Relaxed structures: P4/nmm HfSiS(001) on P6322 SrTa4O11(11-22)

12 cells of HfSiS(001) on 1 of SrTa4O11(11-22), with [100] along [1-100]; the film is strained by +2.5% and −1.6% in the plane and −0.1% along its normal. The learned potential PET-MAD placed the film on the substrate, for up to three pairs of terminations. DFT then relaxed up to 6 Å on each side of the interface, with the rest of the substrate held and the rest of the film rigid, and the same atoms of each slab alone.

The interface (48 Hf, 154 O, 48 S, 48 Si, 14 Sr and 56 Ta atoms), relaxed in r2SCAN+rVV10:
368
Lattice="10.8139 0 0 0 13.8374 0 0 0 50.4" pbc="T T F"
O 1.369 1.084 7.647
O 7.375 13.409 7.74
O 5.074 10.746 8.05
O 8.913 1.837 8.076
O 3.233 12.966 8.33
O 7.288 6.016 8.445
O 5.123 1.245 8.49
O 9.109 8.121 8.55
O 1.435 8.198 8.524
Ta 7.045 1.032 8.716
Ta 3.09 0.968 8.811
Ta 10.689 1.392 8.766
O 3.021 5.884 8.77
O 2.868 2.952 8.966
O 0.279 5.708 8.991
Sr 7.252 11.322 9.008
Sr 8.857 4.387 9.164
O 5.307 7.782 9.217
Ta 3.871 11.328 9.231
O 0.223 3.137 9.273
Ta 1.794 4.558 9.32
Ta 10.747 7.688 9.428
Ta 7.356 7.415 9.549
Ta 3.473 7.613 9.639
O 9.717 0.147 9.874
O 3.315 9.557 9.886
O 7.267 2.638 10.037
O 1.408 0.737 10.058
O 7.089 13.806 10.338
O 5.179 12.026 10.374
O 9.03 6.635 10.468
O 7.663 9.305 10.508
O 2.337 11.915 10.64
O 3.692 0.579 10.666
O 1.694 7.406 10.82
O 10.415 9.121 10.787
O 2.024 4.6 11.136
O 8.668 11.661 11.105
O 6.676 6.719 11.283
O 3.996 6.779 11.301
Ta 2.012 13.473 11.64
Ta 9.013 13.478 11.572
Ta 5.448 13.623 11.581
O 8.499 4.366 11.676
Ta 7.253 2.943 11.945
Sr 1.728 9.819 11.918
Ta 8.918 9.797 11.863
O 5.734 4.219 11.991
O 5.705 1.577 12.102
Sr 3.624 2.915 12.05
O 0.062 13.334 12.059
O 8.492 1.398 12.238
O 0.005 6.241 12.21
Ta 1.912 6.225 12.419
Ta 8.934 6.182 12.399
Ta 5.431 6.052 12.598
O 4.016 12.981 12.71
O 8.781 8.078 12.83
O 6.702 12.915 12.76
O 2.088 1.17 12.884
O 10.445 10.664 13.002
O 3.599 5.273 13.184
O 1.823 12.191 13.233
O 2.337 7.77 13.411
O 7.744 10.417 13.404
O 7.209 6.015 13.6
O 9.011 12.934 13.6
O 5.07 7.615 13.717
O 3.406 10.153 13.924
O 7.407 3.219 13.955
O 1.333 5.287 14.094
O 9.481 5.287 14.094
Ta 0 12.152 14.199
Ta 3.472 12.049 14.405
Ta 7.342 12.049 14.405
O 3.07 2.956 14.475
O 0.337 0.14 14.819
Ta 1.802 1.47 14.8
Sr 9.012 1.47 14.8
O 0.337 2.801 14.781
O 5.407 4.92 14.82
Ta 3.605 8.389 14.8
Sr 7.209 8.389 14.8
O 5.407 11.858 14.781
O 3.07 13.822 15.126
Ta 3.472 4.73 15.196
Ta 7.342 4.73 15.196
Ta 0 4.626 15.402
O 1.333 11.491 15.506
O 9.481 11.491 15.506
O 7.407 13.559 15.646
O 3.406 6.625 15.676
O 5.07 9.163 15.883
O 9.012 3.844 16.001
O 7.209 10.763 16.001
O 7.744 6.362 16.197
O 2.337 9.008 16.19
O 1.802 4.607 16.386
O 3.605 11.526 16.386
O 10.477 6.207 16.503
O 2 1.811 16.741
O 8.813 8.745 16.71
O 4.074 3.878 16.88
O 6.74 3.878 16.88
Ta 5.407 10.744 16.985
Ta 1.935 10.64 17.191
Ta 8.879 10.64 17.191
O 8.477 1.548 17.261
Sr 3.605 0.062 17.586
Ta 7.209 0.062 17.586
O 5.744 1.393 17.567
O 0 3.512 17.606
Sr 1.802 6.981 17.586
Ta 9.012 6.981 17.586
O 0 10.45 17.567
O 5.744 12.568 17.605
O 8.477 12.414 17.911
Ta 1.935 3.321 17.982
Ta 8.879 3.321 17.982
Ta 5.407 3.217 18.188
O 4.074 10.083 18.292
O 6.74 10.083 18.292
O 2 12.15 18.432
O 8.813 5.216 18.462
O 10.477 7.754 18.669
O 3.605 2.436 18.786
O 1.802 9.354 18.786
O 2.337 4.953 18.983
O 7.744 7.6 18.975
O 7.209 3.198 19.172
O 9.012 10.117 19.172
O 5.07 4.798 19.289
O 7.407 0.402 19.526
O 3.406 7.336 19.496
O 1.333 2.47 19.666
O 9.481 2.47 19.666
Ta 0 9.335 19.771
O 3.07 0.139 20.047
Ta 3.472 9.232 19.976
Ta 7.342 9.232 19.976
O 5.407 2.103 20.391
Ta 3.605 5.572 20.372
Sr 7.209 5.572 20.372
O 5.407 9.041 20.353
O 0.337 11.16 20.391
Ta 1.802 12.491 20.372
Sr 9.012 12.491 20.372
O 0.337 13.822 20.353
O 3.07 11.005 20.697
Ta 3.472 1.913 20.768
Ta 7.342 1.913 20.768
Ta 0 1.809 20.974
O 1.333 8.674 21.078
O 9.481 8.674 21.078
O 3.406 3.808 21.248
O 7.407 10.742 21.218
O 5.07 6.346 21.455
O 9.012 1.027 21.572
O 7.209 7.946 21.572
O 7.756 3.517 21.77
O 2.287 6.109 21.767
O 1.804 1.74 21.953
O 3.591 8.641 21.997
O 10.493 3.328 22.14
O 8.855 5.904 22.261
O 2.043 12.822 22.317
O 4.089 1.014 22.398
O 6.756 1.048 22.46
Ta 5.446 7.925 22.536
Ta 1.843 7.683 22.736
Ta 8.877 7.79 22.795
O 8.414 12.587 22.823
O 0.016 7.602 22.953
O 5.674 12.422 23.141
O 10.782 0.648 23.212
Ta 8.966 4.199 23.226
O 5.73 9.744 23.2
Sr 3.595 11.046 23.16
Ta 7.215 11.074 23.214
Sr 1.771 4.133 23.275
O 8.474 9.622 23.488
Ta 5.384 0.399 23.648
Ta 1.887 0.488 23.556
Ta 8.852 0.508 23.556
O 6.858 7.26 23.783
O 4.194 7.054 23.854
O 1.971 9.269 23.988
O 8.774 2.349 24.052
O 10.441 4.847 24.406
O 3.595 13.478 24.446
O 2.365 2.099 24.486
O 7.649 4.715 24.469
O 1.826 6.426 24.512
O 9.159 7.326 24.716
O 7.089 0.369 24.799
O 5.01 2.032 24.759
O 7.364 11.529 25.107
O 1.234 13.31 25.162
O 9.423 13.429 25.244
Ta 3.676 6.354 25.523
O 3.396 4.389 25.619
Ta 7.412 6.571 25.583
O 0.243 10.802 25.717
O 3.038 11.066 25.669
Ta 10.739 6.186 25.808
Ta 1.882 9.439 25.816
Sr 7.166 2.757 25.893
O 5.502 6.05 25.931
Sr 8.896 9.655 25.943
Ta 3.668 2.465 26.058
O 3.235 8.155 26.14
O 0.488 8.14 26.153
Ta 3.318 12.895 26.349
O 7.246 8.127 26.448
Ta 10.776 12.521 26.361
O 5.247 12.884 26.404
Ta 7.406 13.11 26.427
O 2.715 0.931 26.638
O 8.959 5.736 26.558
O 0.979 5.349 27.043
O 8.134 0.903 27.173
O 8.85 12 27.242
O 5.055 1.96 27.298
O 1.62 12.253 27.422
S 10.362 3.188 28.56
S 3.099 3.316 28.603
S 3.285 6.645 28.582
S 3.197 10.036 28.633
S 6.888 3.396 28.727
S 6.78 10.1 28.662
S 10.449 10.062 28.716
S 10.503 13.684 28.689
S 6.793 6.653 28.779
S 10.325 6.848 28.796
S 6.702 13.416 28.841
S 3.409 13.538 28.86
Hf 8.562 1.454 29.419
Hf 5.043 1.589 29.426
Hf 1.298 5.009 29.387
Hf 1.427 1.531 29.602
Hf 8.647 4.993 29.623
Hf 8.65 11.824 29.552
Hf 1.458 11.874 29.573
Hf 5.018 4.987 29.653
Hf 1.409 8.403 29.669
Hf 5.02 8.375 29.651
Hf 8.567 8.417 29.698
Hf 5.015 11.753 29.711
Si 3.229 1.493 31.703
Si 6.82 1.484 31.68
Si 10.418 1.488 31.695
Si 1.401 3.238 31.698
Si 5.014 3.212 31.725
Si 8.627 3.202 31.714
Si 3.194 4.94 31.708
Si 10.424 4.938 31.709
Si 1.409 6.649 31.725
Si 3.203 8.388 31.75
Si 10.432 11.869 31.716
Si 1.423 13.604 31.736
Si 8.627 13.595 31.7
Si 6.824 4.939 31.756
Si 5.006 6.665 31.774
Si 8.615 6.674 31.783
Si 6.808 8.399 31.769
Si 10.42 8.408 31.77
Si 1.413 10.136 31.759
Si 5.009 10.104 31.789
Si 8.626 10.15 31.765
Si 3.211 11.854 31.759
Si 6.831 11.851 31.757
Si 5.028 13.599 31.752
Hf 3.214 3.211 33.883
Hf 6.818 3.211 33.883
Hf 10.423 3.211 33.883
Hf 3.214 6.67 33.883
Hf 6.818 6.67 33.883
Hf 10.423 6.67 33.883
Hf 3.214 10.13 33.883
Hf 6.818 10.13 33.883
Hf 10.423 10.13 33.883
Hf 3.214 13.589 33.883
Hf 6.818 13.589 33.883
Hf 10.423 13.589 33.883
S 1.412 1.481 34.767
S 5.016 1.481 34.767
S 8.621 1.481 34.767
S 1.412 4.941 34.767
S 5.016 4.941 34.767
S 8.621 4.941 34.767
S 1.412 8.4 34.767
S 5.016 8.4 34.767
S 8.621 8.4 34.767
S 1.412 11.859 34.767
S 5.016 11.859 34.767
S 8.621 11.859 34.767
S 3.214 3.211 36.698
S 6.818 3.211 36.698
S 10.423 3.211 36.698
S 3.214 6.67 36.698
S 6.818 6.67 36.698
S 10.423 6.67 36.698
S 3.214 10.13 36.698
S 6.818 10.13 36.698
S 10.423 10.13 36.698
S 3.214 13.589 36.698
S 6.818 13.589 36.698
S 10.423 13.589 36.698
Hf 1.411 1.481 37.581
Hf 5.016 1.481 37.581
Hf 8.621 1.481 37.581
Hf 1.411 4.941 37.581
Hf 5.016 4.941 37.581
Hf 8.621 4.941 37.581
Hf 1.411 8.4 37.581
Hf 5.016 8.4 37.581
Hf 8.621 8.4 37.581
Hf 1.411 11.859 37.581
Hf 5.016 11.859 37.581
Hf 8.621 11.859 37.581
Si 3.211 1.483 39.698
Si 6.816 1.483 39.698
Si 10.421 1.483 39.698
Si 1.409 3.211 39.712
Si 5.014 3.211 39.712
Si 8.618 3.211 39.712
Si 3.211 4.942 39.698
Si 6.816 4.942 39.698
Si 10.421 4.942 39.698
Si 1.409 6.671 39.712
Si 5.014 6.671 39.712
Si 8.618 6.671 39.712
Si 3.211 8.402 39.698
Si 6.816 8.402 39.698
Si 10.421 8.402 39.698
Si 1.409 10.13 39.712
Si 5.014 10.13 39.712
Si 8.618 10.13 39.712
Si 3.211 11.861 39.698
Si 6.816 11.861 39.698
Si 10.421 11.861 39.698
Si 1.409 13.59 39.712
Si 5.014 13.59 39.712
Si 8.618 13.59 39.712
Hf 3.214 3.212 41.821
Hf 6.819 3.212 41.821
Hf 10.423 3.212 41.821
Hf 3.214 6.671 41.821
Hf 6.819 6.671 41.821
Hf 10.423 6.671 41.821
Hf 3.214 10.131 41.821
Hf 6.819 10.131 41.821
Hf 10.423 10.131 41.821
Hf 3.214 13.59 41.821
Hf 6.819 13.59 41.821
Hf 10.423 13.59 41.821
S 1.411 1.482 42.791
S 5.016 1.482 42.791
S 8.621 1.482 42.791
S 1.411 4.941 42.791
S 5.016 4.941 42.791
S 8.621 4.941 42.791
S 1.411 8.401 42.791
S 5.016 8.401 42.791
S 8.621 8.401 42.791
S 1.411 11.86 42.791
S 5.016 11.86 42.791
S 8.621 11.86 42.791

The slab of P6322 SrTa4O11(11-22) alone (154 O, 14 Sr and 56 Ta atoms), relaxed in r2SCAN+rVV10:
224
Lattice="10.8139 0 0 0 13.8374 0 0 0 33.6" pbc="T T F"
O 1.369 1.084 6.864
O 7.375 13.409 6.957
O 8.913 1.837 7.293
O 5.074 10.746 7.267
O 3.233 12.966 7.547
O 5.123 1.245 7.707
O 7.288 6.016 7.662
O 1.435 8.198 7.741
O 9.109 8.121 7.767
Ta 7.045 1.032 7.934
Ta 3.09 0.968 8.028
Ta 10.689 1.392 7.983
O 3.021 5.884 7.987
O 2.868 2.952 8.183
O 0.279 5.708 8.208
Sr 7.252 11.322 8.225
Sr 8.857 4.387 8.381
O 5.307 7.782 8.434
Ta 3.871 11.328 8.448
O 0.223 3.137 8.49
Ta 1.794 4.558 8.537
Ta 10.747 7.688 8.645
Ta 7.356 7.415 8.766
Ta 3.473 7.613 8.856
O 9.717 0.147 9.091
O 3.315 9.557 9.103
O 1.408 0.737 9.275
O 7.267 2.638 9.255
O 5.179 12.026 9.591
O 7.089 13.806 9.555
O 9.03 6.635 9.685
O 7.663 9.305 9.725
O 3.692 0.579 9.883
O 2.337 11.915 9.857
O 1.694 7.406 10.037
O 10.415 9.121 10.004
O 8.668 11.661 10.322
O 2.024 4.6 10.352
O 6.676 6.719 10.5
O 3.996 6.779 10.518
Ta 9.013 13.478 10.79
Ta 5.448 13.623 10.798
O 8.499 4.366 10.893
Ta 2.012 13.473 10.857
Sr 1.728 9.819 11.135
Ta 8.918 9.797 11.08
Ta 7.253 2.943 11.163
O 5.734 4.219 11.208
O 5.705 1.577 11.319
Sr 3.624 2.915 11.267
O 0.062 13.334 11.276
O 0.005 6.241 11.427
O 8.492 1.398 11.455
Ta 1.912 6.225 11.636
Ta 8.934 6.182 11.616
Ta 5.431 6.052 11.815
O 4.016 12.981 11.927
O 8.781 8.078 12.047
O 6.702 12.915 11.977
O 2.088 1.17 12.101
O 10.445 10.664 12.219
O 3.599 5.273 12.401
O 1.823 12.191 12.45
O 2.337 7.77 12.628
O 7.744 10.417 12.621
O 7.209 6.015 12.817
O 9.011 12.934 12.817
O 5.07 7.615 12.934
O 3.406 10.153 13.141
O 7.407 3.219 13.172
O 1.333 5.287 13.311
O 9.481 5.287 13.311
Ta 0 12.152 13.416
Ta 3.472 12.049 13.622
Ta 7.342 12.049 13.622
O 3.07 2.956 13.692
O 0.337 0.14 14.036
Ta 1.802 1.47 14.018
Sr 9.012 1.47 14.018
O 0.337 2.801 13.999
O 5.407 4.92 14.037
Ta 3.605 8.389 14.018
Sr 7.209 8.389 14.018
O 5.407 11.858 13.998
O 3.07 13.822 14.343
Ta 3.472 4.73 14.413
Ta 7.342 4.73 14.413
Ta 0 4.626 14.619
O 1.333 11.491 14.724
O 9.481 11.491 14.724
O 3.406 6.625 14.894
O 7.407 13.559 14.863
O 5.07 9.163 15.101
O 9.012 3.844 15.218
O 7.209 10.763 15.218
O 7.744 6.362 15.414
O 2.337 9.008 15.407
O 1.802 4.607 15.603
O 3.605 11.526 15.603
O 10.477 6.207 15.72
O 8.813 8.745 15.927
O 2 1.811 15.958
O 4.074 3.878 16.097
O 6.74 3.878 16.097
Ta 5.407 10.744 16.202
Ta 1.935 10.64 16.408
Ta 8.879 10.64 16.408
O 8.477 1.548 16.478
Sr 3.605 0.062 16.803
Ta 7.209 0.062 16.803
O 5.744 1.393 16.785
O 0 3.512 16.823
Sr 1.802 6.981 16.803
Ta 9.012 6.981 16.803
O 0 10.45 16.784
O 5.744 12.568 16.822
O 8.477 12.414 17.128
Ta 1.935 3.321 17.199
Ta 8.879 3.321 17.199
Ta 5.407 3.217 17.405
O 4.074 10.083 17.509
O 6.74 10.083 17.509
O 2 12.15 17.649
O 8.813 5.216 17.68
O 10.477 7.754 17.886
O 3.605 2.436 18.003
O 1.802 9.354 18.003
O 2.337 4.953 18.2
O 7.744 7.6 18.193
O 7.209 3.198 18.389
O 9.012 10.117 18.389
O 5.07 4.798 18.506
O 7.407 0.402 18.744
O 3.406 7.336 18.713
O 1.333 2.47 18.883
O 9.481 2.47 18.883
Ta 0 9.335 18.988
Ta 3.472 9.232 19.193
Ta 7.342 9.232 19.193
O 3.07 0.139 19.264
O 5.407 2.103 19.608
Ta 3.605 5.572 19.589
Sr 7.209 5.572 19.589
O 5.407 9.041 19.57
O 0.337 11.16 19.608
Ta 1.802 12.491 19.589
Sr 9.012 12.491 19.589
O 0.337 13.822 19.57
O 3.07 11.005 19.914
Ta 3.472 1.913 19.985
Ta 7.342 1.913 19.985
Ta 0 1.809 20.191
O 1.333 8.674 20.295
O 9.481 8.674 20.295
O 7.407 10.742 20.435
O 3.406 3.808 20.465
O 5.07 6.346 20.672
O 9.012 1.027 20.789
O 7.209 7.946 20.789
O 2.261 6.119 20.938
O 7.705 3.502 21.026
O 1.819 1.78 21.163
O 3.592 8.676 21.199
O 10.418 3.294 21.395
O 2.078 12.786 21.514
O 6.704 1.014 21.627
O 8.774 5.871 21.563
O 4.006 0.978 21.688
Ta 5.428 7.909 21.78
Ta 1.918 7.69 21.944
Ta 8.938 7.777 21.985
O 0.007 7.673 22.181
O 8.486 12.554 22.155
O 0.056 0.634 22.327
O 5.697 12.376 22.282
O 5.726 9.736 22.398
Sr 3.603 11.035 22.361
Ta 7.241 11.014 22.433
Sr 1.714 4.114 22.467
Ta 8.902 4.155 22.527
Ta 2.009 0.486 22.745
O 8.498 9.586 22.709
Ta 5.446 0.33 22.811
Ta 9.006 0.477 22.808
O 3.956 7.165 23.049
O 6.662 7.248 23.101
O 1.997 9.326 23.231
O 8.668 2.287 23.303
O 10.393 4.815 23.624
O 1.69 6.512 23.554
O 3.686 13.369 23.713
O 2.331 2.03 23.762
O 7.643 4.649 23.884
O 9.013 7.316 23.92
O 5.171 1.937 24.006
O 7.072 0.145 24.063
O 7.258 11.315 24.344
O 1.408 13.221 24.334
O 3.306 4.393 24.509
O 9.7 13.792 24.507
Ta 3.441 6.342 24.733
Ta 7.321 6.542 24.832
Ta 10.718 6.266 24.959
Ta 1.779 9.396 25.044
O 5.29 6.176 25.146
O 0.212 10.821 25.062
Ta 3.862 2.622 25.16
Sr 8.845 9.566 25.231
Sr 7.239 2.612 25.391
O 0.263 8.241 25.38
O 2.864 10.991 25.366
O 3.012 8.07 25.586
Ta 10.703 12.557 25.609
Ta 3.098 12.979 25.575
Ta 7.051 12.912 25.677
O 9.094 5.845 25.848
O 1.417 5.766 25.861
O 7.261 7.942 25.934
O 5.119 12.703 25.892
O 3.222 0.983 26.05
O 8.92 12.115 26.306
O 5.059 3.192 26.353
O 7.364 0.532 26.661
O 1.391 12.83 26.737

The strained slab of P4/nmm HfSiS(001) alone (48 Hf, 48 S and 48 Si atoms), relaxed in r2SCAN+rVV10:
144
Lattice="10.8139 0 0 0 13.8374 0 0 0 28" pbc="T T F"
S 2.879 1.55 6.897
S 6.484 1.55 6.897
S 10.088 1.55 6.897
S 2.879 5.01 6.897
S 6.484 5.01 6.897
S 10.088 5.01 6.897
S 2.879 8.469 6.897
S 6.484 8.469 6.897
S 10.088 8.469 6.897
S 2.879 11.928 6.897
S 6.484 11.928 6.897
S 10.088 11.928 6.897
Hf 1.077 3.28 7.881
Hf 4.681 3.28 7.881
Hf 8.286 3.28 7.881
Hf 1.077 6.739 7.881
Hf 4.681 6.739 7.881
Hf 8.286 6.739 7.881
Hf 1.077 10.199 7.881
Hf 4.681 10.199 7.881
Hf 8.286 10.199 7.881
Hf 1.077 13.658 7.881
Hf 4.681 13.658 7.881
Hf 8.286 13.658 7.881
Si 1.077 1.55 10.015
Si 4.681 1.55 10.015
Si 8.286 1.55 10.015
Si 2.879 3.28 10
Si 6.484 3.28 10
Si 10.088 3.28 10
Si 1.077 5.01 10.015
Si 4.681 5.01 10.015
Si 8.286 5.01 10.015
Si 2.879 6.739 10
Si 6.484 6.739 10
Si 10.088 6.739 10
Si 1.077 8.469 10.015
Si 4.681 8.469 10.015
Si 8.286 8.469 10.015
Si 2.879 10.199 10
Si 6.484 10.199 10
Si 10.088 10.199 10
Si 1.077 11.928 10.015
Si 4.681 11.928 10.015
Si 8.286 11.928 10.015
Si 2.879 13.658 10
Si 6.484 13.658 10
Si 10.088 13.658 10
Hf 2.879 1.55 12.151
Hf 6.484 1.55 12.151
Hf 10.088 1.55 12.151
Hf 2.879 5.009 12.151
Hf 6.484 5.009 12.151
Hf 10.088 5.009 12.151
Hf 2.879 8.469 12.151
Hf 6.484 8.469 12.151
Hf 10.088 8.469 12.151
Hf 2.879 11.928 12.151
Hf 6.484 11.928 12.151
Hf 10.088 11.928 12.151
S 1.077 3.28 13.035
S 4.681 3.28 13.035
S 8.286 3.28 13.035
S 1.077 6.739 13.035
S 4.681 6.739 13.035
S 8.286 6.739 13.035
S 1.077 10.198 13.035
S 4.681 10.198 13.035
S 8.286 10.198 13.035
S 1.077 13.658 13.035
S 4.681 13.658 13.035
S 8.286 13.658 13.035
S 2.879 1.55 14.966
S 6.484 1.55 14.966
S 10.088 1.55 14.966
S 2.879 5.009 14.966
S 6.484 5.009 14.966
S 10.088 5.009 14.966
S 2.879 8.469 14.966
S 6.484 8.469 14.966
S 10.088 8.469 14.966
S 2.879 11.928 14.966
S 6.484 11.928 14.966
S 10.088 11.928 14.966
Hf 1.077 3.28 15.849
Hf 4.681 3.28 15.849
Hf 8.286 3.28 15.849
Hf 1.077 6.739 15.849
Hf 4.681 6.739 15.849
Hf 8.286 6.739 15.849
Hf 1.077 10.198 15.849
Hf 4.681 10.198 15.849
Hf 8.286 10.198 15.849
Hf 1.077 13.658 15.849
Hf 4.681 13.658 15.849
Hf 8.286 13.658 15.849
Si 1.074 1.55 17.981
Si 4.679 1.55 17.981
Si 8.284 1.55 17.981
Si 2.877 3.281 17.966
Si 6.481 3.281 17.966
Si 10.086 3.281 17.966
Si 1.074 5.01 17.981
Si 4.679 5.01 17.981
Si 8.284 5.01 17.981
Si 2.877 6.741 17.966
Si 6.481 6.741 17.966
Si 10.086 6.741 17.966
Si 1.074 8.469 17.981
Si 4.679 8.469 17.981
Si 8.284 8.469 17.981
Si 2.877 10.2 17.966
Si 6.481 10.2 17.966
Si 10.086 10.2 17.966
Si 1.074 11.928 17.981
Si 4.679 11.928 17.981
Si 8.284 11.928 17.981
Si 2.877 13.659 17.966
Si 6.481 13.659 17.966
Si 10.086 13.659 17.966
Hf 2.879 1.551 20.089
Hf 6.484 1.551 20.089
Hf 10.088 1.551 20.089
Hf 2.879 5.01 20.089
Hf 6.484 5.01 20.089
Hf 10.088 5.01 20.089
Hf 2.879 8.47 20.089
Hf 6.484 8.47 20.089
Hf 10.088 8.47 20.089
Hf 2.879 11.929 20.089
Hf 6.484 11.929 20.089
Hf 10.088 11.929 20.089
S 1.077 3.28 21.059
S 4.681 3.28 21.059
S 8.286 3.28 21.059
S 1.077 6.74 21.059
S 4.681 6.74 21.059
S 8.286 6.74 21.059
S 1.077 10.199 21.059
S 4.681 10.199 21.059
S 8.286 10.199 21.059
S 1.077 13.658 21.059
S 4.681 13.658 21.059
S 8.286 13.658 21.059
